Relaxed structures: Pnma P2O5(100) on Fm-3m CaO(100)

2 cells of P2O5(100) on 6 of CaO(100), with [010] along [001]; the film is strained by +1.3% and −1.9% in the plane and +0.7% along its normal. The learned potential PET-MAD placed the film on the substrate, for up to three pairs of terminations. DFT then relaxed up to 6 Å on each side of the interface, with the rest of the substrate held and the rest of the film rigid, and the same atoms of each slab alone.

The interface (48 Ca, 128 O and 32 P atoms), relaxed in r2SCAN+rVV10:
208
Lattice="3.3892 3.3892 0 -10.1675 10.1675 0 0 0 51.2" pbc="T T F"
O -0.001 3.386 6.543
Ca -1.694 5.081 6.512
Ca 1.695 5.081 6.512
O -3.39 6.775 6.543
O -0.001 6.775 6.543
Ca -5.083 8.47 6.512
Ca -1.694 8.47 6.512
O -6.779 10.165 6.543
O -3.39 10.165 6.543
Ca -8.472 11.859 6.512
Ca -5.083 11.859 6.512
O -6.779 13.554 6.543
Ca 0.001 -0.001 8.878
O 1.694 1.694 8.888
Ca -3.388 3.388 8.878
Ca 0.001 3.388 8.878
O -1.695 5.084 8.888
O 1.694 5.084 8.888
Ca -6.778 6.777 8.878
Ca -3.389 6.777 8.878
O -5.085 8.473 8.888
O -1.695 8.473 8.888
Ca -6.778 10.166 8.878
O -5.085 11.862 8.888
O 0 0 11.27
Ca -1.695 1.695 11.27
Ca 1.695 1.695 11.27
O -3.389 3.389 11.27
O 0 3.389 11.27
Ca -5.084 5.084 11.27
Ca -1.695 5.084 11.27
O -6.778 6.778 11.27
O -3.389 6.778 11.27
Ca -8.473 8.473 11.27
Ca -5.084 8.473 11.27
O -6.778 10.167 11.27
Ca 0 0 13.666
O -1.695 1.695 13.666
O 1.695 1.695 13.666
Ca -3.389 3.389 13.666
Ca 0 3.389 13.666
O -5.084 5.084 13.666
O -1.695 5.084 13.666
Ca -6.778 6.778 13.666
Ca -3.389 6.778 13.666
O -8.473 8.473 13.666
O -5.084 8.473 13.666
Ca -6.778 10.167 13.666
O 0 0 16.063
Ca -1.695 1.695 16.063
Ca 1.695 1.695 16.063
O -3.389 3.389 16.063
O 0 3.389 16.063
Ca -5.084 5.084 16.063
Ca -1.695 5.084 16.063
O -6.778 6.778 16.063
O -3.389 6.778 16.063
Ca -8.473 8.473 16.063
Ca -5.084 8.473 16.063
O -6.778 10.167 16.063
Ca 0 0 18.459
O -1.695 1.695 18.459
O 1.695 1.695 18.459
Ca -3.389 3.389 18.459
Ca 0 3.389 18.459
O -5.084 5.084 18.459
O -1.695 5.084 18.459
Ca -6.778 6.778 18.459
Ca -3.389 6.778 18.459
O -8.473 8.473 18.459
O -5.084 8.473 18.459
Ca -6.778 10.167 18.459
Ca -5.079 5.078 20.847
Ca -1.704 5.076 20.844
Ca 1.689 5.08 20.85
O -0.009 6.764 20.849
Ca -8.465 8.482 20.844
Ca -5.08 8.479 20.85
O -6.764 10.176 20.849
Ca -8.467 11.857 20.847
O -0.003 0.003 20.859
O -0.001 3.381 20.854
O -6.771 6.779 20.854
O -3.392 6.782 20.859
O 1.686 1.698 23.18
Ca -0.007 3.376 23.184
O -1.726 5.037 23.153
O -5.088 5.092 23.18
O 1.689 5.068 23.215
Ca -6.765 6.785 23.184
Ca -3.382 6.772 23.214
Ca -0.021 6.764 23.226
O -8.427 8.504 23.154
O -5.068 8.478 23.215
Ca -6.765 10.188 23.226
Ca -6.773 13.549 23.213
O -0.707 6.219 25.642
O -6.225 10.867 25.642
P -0.469 5.54 26.887
P -5.546 10.629 26.886
O -0.859 4.002 26.983
O -7.398 7.632 26.983
O 2.274 2.886 27.193
O -2.895 7.885 27.193
O 1.043 5.472 27.348
O -5.477 9.117 27.348
P -1.448 3.092 28.154
O -1.193 6.166 28.158
P -6.487 8.221 28.153
O -6.173 11.354 28.158
P -2.3 7.278 28.359
P -7.288 12.457 28.359
O -0.241 2.131 28.478
O -5.531 7.01 28.479
O -2.088 3.806 29.235
O -7.201 8.864 29.233
O -3.256 6.515 29.348
O -1.537 8.209 29.376
O -9.92 10.023 29.353
O -8.219 11.688 29.371
P 0.425 1.372 29.689
P -4.772 6.343 29.689
O 0.835 4.263 30.053
O -4.282 9.313 30.054
O 0.039 1.712 31.05
O -5.111 6.728 31.05
P 0.486 4.601 31.425
P -4.6 9.683 31.425
O -2.722 2.73 31.76
O -1.03 4.455 31.797
O -7.805 7.814 31.76
O -6.114 9.538 31.797
O -2.095 7.138 31.86
O -7.179 12.222 31.86
O 1.227 3.858 32.592
O -3.856 8.942 32.592
P -1.919 3.61 32.779
P -7.002 8.694 32.779
P 2.319 2.763 32.924
P -2.765 7.846 32.924
O -3.009 4.706 33.11
O -8.093 9.79 33.11
O -1.246 2.898 33.839
O -6.33 7.982 33.839
O -0.183 0.223 33.902
O 1.517 1.885 33.945
O -5.266 5.307 33.902
O -3.566 6.969 33.945
P -3.753 5.449 34.272
P -8.836 10.533 34.272
O -0.801 5.872 34.616
O -5.885 10.956 34.616
O -3.412 5.095 35.639
O -8.495 10.179 35.639
P -0.459 5.505 35.98
P -5.543 10.589 35.98
O -0.649 3.986 36.304
O -5.733 9.07 36.304
O 2.128 2.962 36.418
O 1.055 5.646 36.351
O -2.956 8.046 36.418
O -4.029 10.73 36.351
O -1.196 6.247 37.147
O -6.28 11.331 37.147
P -1.443 3.103 37.328
P -6.526 8.187 37.328
P -2.287 7.343 37.485
P -7.37 12.426 37.485
O -0.35 2.011 37.667
O -5.434 7.095 37.667
O -2.109 3.81 38.393
O -7.193 8.894 38.393
O -3.182 6.498 38.463
O -1.493 8.227 38.506
O -8.266 11.582 38.463
O -6.577 13.31 38.506
P 0.389 1.273 38.837
P -4.695 6.356 38.837
O 0.859 4.243 39.211
O -4.225 9.327 39.211
O 0.057 1.633 40.206
O -5.027 6.716 40.206
P 0.478 4.576 40.574
P -4.606 9.66 40.574
O -1.044 4.393 40.873
O 0.626 6.092 40.941
O -6.128 9.477 40.873
O -4.458 11.175 40.941
O -2.106 7.191 41.021
O -7.189 12.274 41.021
O 1.163 3.823 41.773
O -3.921 8.906 41.773
P -1.961 3.648 41.916
P -7.045 8.732 41.916
P 2.336 2.82 42.101
P -2.748 7.904 42.101
O -3.038 4.779 42.155
O -8.121 9.863 42.155
O -0.157 0.38 42.978
O -5.241 5.464 42.978
O -1.336 3.049 43.068
O -6.42 8.132 43.068
O 1.692 1.917 43.231
O -3.392 7 43.231
P -3.721 5.462 43.42
P -8.805 10.546 43.42
O -3.423 4.919 44.717
O -8.507 10.003 44.717

The strained slab of Pnma P2O5(100) alone (80 O and 32 P atoms), relaxed in r2SCAN+rVV10:
112
Lattice="3.3892 3.3892 0 -10.1675 10.1675 0 0 0 33.6" pbc="T T F"
O -0.786 6.052 7.215
O -6.065 10.943 7.216
P -0.501 5.504 8.511
P -5.514 10.66 8.512
O -0.842 3.967 8.692
O -7.368 7.615 8.692
O 2.226 2.892 8.872
O -2.906 7.93 8.87
O 1.015 5.498 8.967
O -5.506 9.143 8.97
P -1.479 3.07 9.831
O -1.206 6.182 9.771
P -6.47 8.248 9.832
O -6.194 11.362 9.772
P -2.291 7.303 10.014
P -7.317 12.444 10.018
O -0.291 2.087 10.164
O -5.491 7.056 10.163
O -2.123 3.782 10.91
O -7.181 8.894 10.911
O -3.226 6.542 11.025
O -1.502 8.227 11.019
O -9.95 9.99 11.032
O -8.242 11.649 11.017
P 0.405 1.34 11.361
P -4.743 6.359 11.359
O 0.824 4.257 11.723
O -4.282 9.322 11.723
O 0.044 1.689 12.726
O -5.091 6.719 12.725
P 0.481 4.603 13.094
P -4.604 9.685 13.094
O -2.726 2.733 13.43
O -7.81 7.817 13.43
O -1.035 4.457 13.467
O -2.1 7.14 13.529
O -6.119 9.541 13.467
O -7.184 12.224 13.529
O 1.223 3.86 14.262
O -3.861 8.944 14.262
P -1.923 3.612 14.449
P -7.007 8.696 14.449
P 2.314 2.765 14.593
P -2.769 7.849 14.593
O -3.014 4.709 14.78
O -8.098 9.793 14.78
O -1.251 2.9 15.509
O -6.334 7.984 15.509
O -0.187 0.226 15.571
O 1.513 1.888 15.614
O -5.271 5.309 15.571
O -3.571 6.972 15.614
P -3.757 5.451 15.941
P -8.841 10.535 15.941
O -0.806 5.875 16.285
O -5.89 10.959 16.285
O -3.416 5.098 17.309
O -8.5 10.182 17.309
P -0.464 5.508 17.65
P -5.548 10.591 17.65
O -0.654 3.988 17.974
O 1.05 5.649 18.02
O -5.737 9.072 17.974
O -4.033 10.733 18.02
O 2.123 2.965 18.088
O -2.961 8.049 18.088
O -1.201 6.25 18.817
O -6.285 11.334 18.817
P -1.447 3.106 18.998
P -6.531 8.189 18.998
P -2.292 7.345 19.155
P -7.375 12.429 19.155
O -0.355 2.014 19.337
O -5.438 7.098 19.337
O -2.114 3.813 20.063
O -3.187 6.501 20.132
O -7.198 8.897 20.063
O -8.271 11.585 20.132
O -1.498 8.229 20.176
O -6.582 13.313 20.176
P 0.384 1.275 20.506
P -4.7 6.359 20.506
O 0.854 4.245 20.88
O -4.23 9.329 20.88
O 0.052 1.635 21.876
O -5.031 6.719 21.876
P 0.473 4.579 22.244
P -4.611 9.662 22.244
O -1.049 4.396 22.543
O -6.133 9.48 22.543
O 0.621 6.094 22.611
O -4.463 11.178 22.611
O -2.11 7.193 22.69
O -7.194 12.277 22.69
O 1.159 3.825 23.442
O -3.925 8.909 23.442
P -1.966 3.65 23.585
P -7.05 8.734 23.585
P 2.331 2.822 23.77
O -3.042 4.781 23.824
P -2.752 7.906 23.77
O -8.126 9.865 23.824
O -0.162 0.383 24.648
O -5.246 5.467 24.648
O -1.341 3.051 24.738
O -6.425 8.135 24.738
O 1.687 1.919 24.9
O -3.397 7.003 24.9
P -3.726 5.464 25.09
P -8.809 10.548 25.09
O -3.428 4.922 26.387
O -8.511 10.005 26.387
